Relaxed crystal structures

Cs3GaO3 (C2/m), relaxed in r2SCAN:
{"group": "C2/m", "cell": {"a": 7.701, "b": 12.139, "c": 7.278, "beta": 105.71}, "sites": [["Cs", "4g", 0, 0.203, 0], ["Cs", "4h", 0, 0.2589, 0.5], ["Cs", "4i", 0.372, 0, 0.1627], ["Ga", "4i", 0.1562, 0, 0.6516], ["O", "4i", 0.1006, 0, 0.3752], ["O", "8j", 0.2283, 0.3746, 0.232]]}

K3AlO3 (C2/m), relaxed in HSEsol:
{"group": "C2/m", "cell": {"a": 6.893, "b": 10.91, "c": 6.404, "beta": 102.54}, "sites": [["K", "4g", 0, 0.1972, 0], ["K", "4h", 0, 0.2643, 0.5], ["K", "4i", 0.3719, 0, 0.1469], ["Al", "4i", 0.1624, 0, 0.6462], ["O", "4i", 0.1012, 0, 0.3554], ["O", "8j", 0.2167, 0.3686, 0.237]]}

K3GaO3 (C2/m), relaxed in r2SCAN:
{"group": "C2/m", "cell": {"a": 7.113, "b": 11.048, "c": 6.446, "beta": 101.95}, "sites": [["K", "4g", 0, 0.1916, 0], ["K", "4h", 0, 0.2588, 0.5], ["K", "4i", 0.3732, 0, 0.1479], ["Ga", "4i", 0.1714, 0, 0.6468], ["O", "4i", 0.0973, 0, 0.3416], ["O", "8j", 0.2066, 0.363, 0.2342]]}

Rb3GaO3 (C2/m), relaxed in r2SCAN:
{"group": "C2/m", "cell": {"a": 7.415, "b": 11.474, "c": 6.794, "beta": 103.68}, "sites": [["Rb", "4g", 0, 0.1932, 0], ["Rb", "4h", 0, 0.2621, 0.5], ["Rb", "4i", 0.372, 0, 0.1541], ["Ga", "4i", 0.1647, 0, 0.6483], ["O", "4i", 0.0967, 0, 0.3553], ["O", "8j", 0.2159, 0.3679, 0.2343]]}

Cs3InO3 (C2/m), relaxed in r2SCAN:
{"group": "C2/m", "cell": {"a": 7.886, "b": 12.406, "c": 7.442, "beta": 102.76}, "sites": [["Cs", "4g", 0, 0.2025, 0], ["Cs", "4h", 0, 0.2611, 0.5], ["Cs", "4i", 0.3649, 0, 0.1556], ["In", "4i", 0.1692, 0, 0.6529], ["O", "4i", 0.1029, 0, 0.3589], ["O", "8j", 0.2086, 0.3637, 0.2287]]}

Cs3InO3 (P21/c), relaxed in r2SCAN:
{"group": "P2_1/c", "cell": {"a": 8.185, "b": 7.344, "c": 11.818, "beta": 95.41}, "sites": [["Cs", "4e", 0.0478, 0.1231, 0.1562], ["Cs", "4e", 0.3488, 0.1676, 0.9276], ["Cs", "4e", 0.375, 0.6784, 0.8068], ["In", "4e", 0.1556, 0.5845, 0.0674], ["O", "4e", 0.0998, 0.0523, 0.4091], ["O", "4e", 0.2455, 0.6606, 0.5408], ["O", "4e", 0.2904, 0.0564, 0.6925]]}

Cs3GaO3 (P21/c), relaxed in r2SCAN:
{"group": "P2_1/c", "cell": {"a": 8.165, "b": 7.085, "c": 11.376, "beta": 96.73}, "sites": [["Cs", "4e", 0.0397, 0.1207, 0.155], ["Cs", "4e", 0.3423, 0.1701, 0.9318], ["Cs", "4e", 0.3725, 0.6771, 0.8002], ["Ga", "4e", 0.1487, 0.5725, 0.0612], ["O", "4e", 0.0843, 0.0641, 0.4155], ["O", "4e", 0.2375, 0.6935, 0.5352], ["O", "4e", 0.2775, 0.0608, 0.6766]]}

Cs3GaO3 (C2/m), relaxed in PBEsol:
{"group": "C2/m", "cell": {"a": 7.609, "b": 11.987, "c": 7.202, "beta": 105.51}, "sites": [["Cs", "4g", 0, 0.2037, 0], ["Cs", "4h", 0, 0.2586, 0.5], ["Cs", "4i", 0.3714, 0, 0.1612], ["Ga", "4i", 0.1573, 0, 0.6524], ["O", "4i", 0.1022, 0, 0.3736], ["O", "8j", 0.2259, 0.3729, 0.2301]]}
